Relaxed structures: P-6m2 WC(11-20) on P63/mmc Ti(0001)

1 cell of WC(11-20) on 2 of Ti(0001), with [0001] along [11-20]; the film is strained by +3.4% and +0.9% in the plane and −1.2% along its normal. The learned potential PET-MAD placed the film on the substrate, for up to three pairs of terminations. DFT then relaxed up to 6 Å on each side of the interface, with the rest of the substrate held and the rest of the film rigid, and the same atoms of each slab alone.

The interface (8 C, 10 Ti and 8 W atoms), relaxed in r2SCAN+rVV10:
26
Lattice="2.93 0 0 0 5.0749 0 0 0 34.56" pbc="T T F"
Ti 1.456 0.847 6.814
Ti 2.921 3.385 6.814
Ti 0 1.69 8.986
Ti 1.465 4.228 8.986
Ti 1.465 0.846 11.345
Ti 0 3.383 11.345
Ti 0.001 1.725 13.513
Ti 1.466 4.178 13.759
Ti 1.467 1.033 15.727
Ti 0.002 3.417 16.385
C 1.467 2.36 17.709
W 0.002 0.709 17.981
W 0.002 3.2 19.256
C 1.467 4.887 19.329
C 1.468 2.365 20.729
W 0.003 0.671 20.779
W 0.002 3.206 22.175
C 1.467 4.893 22.196
W 0.004 0.669 23.632
C 1.465 2.363 23.624
W 0.004 3.192 25.052
C 1.467 4.896 25.056
W 0.004 0.663 26.545
C 1.468 2.333 26.511
W 0.005 3.324 27.79
C 1.47 4.757 27.791

The strained slab of P-6m2 WC(11-20) alone (8 C and 8 W atoms), relaxed in r2SCAN+rVV10:
16
Lattice="2.93 0 0 0 5.0749 0 0 0 23.04" pbc="T T F"
W 0.002 0.801 6.617
C 1.466 2.232 6.652
W 0.002 3.228 7.908
C 1.466 4.895 7.91
W 0.002 0.687 9.374
C 1.466 2.382 9.371
W 0.001 3.233 10.796
C 1.466 4.918 10.811
W 0.002 0.694 12.25
C 1.464 2.387 12.242
W 0.002 3.216 13.67
C 1.466 4.921 13.673
C 1.467 2.357 15.129
W 0.003 0.687 15.163
W 0.004 3.348 16.408
C 1.468 4.781 16.409
